Relaxed surfaces of Hf2SnN (P63/mmc)

Miller indices refer to the conventional cell with roughly a = 3.3 Å, c = 14.3 Å. A slab's termination, or an adsorbate's site, needn't be the most stable one. Unless it was free, the lattice is the bulk crystal's, which may come from another functional.

A (0001) slab with H added as an adsorbate (HHf12N6Sn6), relaxed in r2SCAN with the first 15 atoms held:
25
Lattice="0 5.6329 0 -4.8782 2.8165 0 0 0 27.1268" pbc="T T F"
Sn -1.626 0.939 6.102
Sn -3.252 3.755 6.102
Sn 0 3.755 6.102
Hf -3.252 1.878 8.647
Hf 0 1.878 8.647
Hf -1.626 4.694 8.647
N 0 0 9.876
N -1.626 2.816 9.876
N -3.252 5.633 9.876
Hf -1.626 0.939 11.125
Hf -3.252 3.755 11.125
Hf 0 3.755 11.125
Sn -3.252 1.878 13.502
Sn 0 1.878 13.502
Sn -1.626 4.694 13.502
Hf -1.626 0.939 15.855
Hf -3.252 3.755 15.876
Hf 0 3.755 15.876
N -0.028 0.016 17.122
N -1.626 2.784 17.122
N -3.224 5.649 17.122
Hf -3.274 1.89 18.329
Hf -4.857 4.707 18.329
Hf -1.626 4.67 18.329
H -1.627 0.939 19.249

A (0001) slab with H added as an adsorbate (HHf12N6Sn6), relaxed in r2SCAN with the first 15 atoms held:
25
Lattice="0 5.6329 0 -4.8782 2.8165 0 0 0 27.1268" pbc="T T F"
Sn -1.626 0.939 6.102
Sn -3.252 3.755 6.102
Sn 0 3.755 6.102
Hf -3.252 1.878 8.647
Hf 0 1.878 8.647
Hf -1.626 4.694 8.647
N 0 0 9.876
N -1.626 2.816 9.876
N -3.252 5.633 9.876
Hf -1.626 0.939 11.125
Hf -3.252 3.755 11.125
Hf 0 3.755 11.125
Sn -3.252 1.878 13.502
Sn 0 1.878 13.502
Sn -1.626 4.694 13.502
Hf -1.632 0.942 15.861
Hf 0 3.748 15.861
Hf -3.247 3.758 15.861
N 0 0 17.045
N -1.626 2.816 17.123
N -3.252 5.632 17.123
Hf 0 1.834 18.346
Hf -3.29 1.899 18.346
Hf -1.589 4.715 18.346
H 0 -0.001 19.46

A (0001) slab with N added as an adsorbate (Hf12N7Sn6), relaxed in r2SCAN with the first 15 atoms held:
25
Lattice="0 5.6329 0 -4.8782 2.8165 0 0 0 27.1268" pbc="T T F"
Sn -1.626 0.939 6.102
Sn -3.252 3.755 6.102
Sn 0 3.755 6.102
Hf -3.252 1.878 8.647
Hf 0 1.878 8.647
Hf -1.626 4.694 8.647
N 0 0 9.876
N -1.626 2.816 9.876
N -3.252 5.633 9.876
Hf -1.626 0.939 11.125
Hf -3.252 3.755 11.125
Hf 0 3.755 11.125
Sn -3.252 1.878 13.502
Sn 0 1.878 13.502
Sn -1.626 4.694 13.502
Hf -1.627 0.939 15.821
Hf -3.253 3.756 15.88
Hf -0.001 3.756 15.88
N -0.03 0.017 17.158
N -1.627 2.784 17.158
N -3.224 5.65 17.158
Hf -3.162 1.825 18.436
Hf -0.093 1.825 18.436
Hf -1.627 4.801 18.436
N -1.627 0.939 19.456
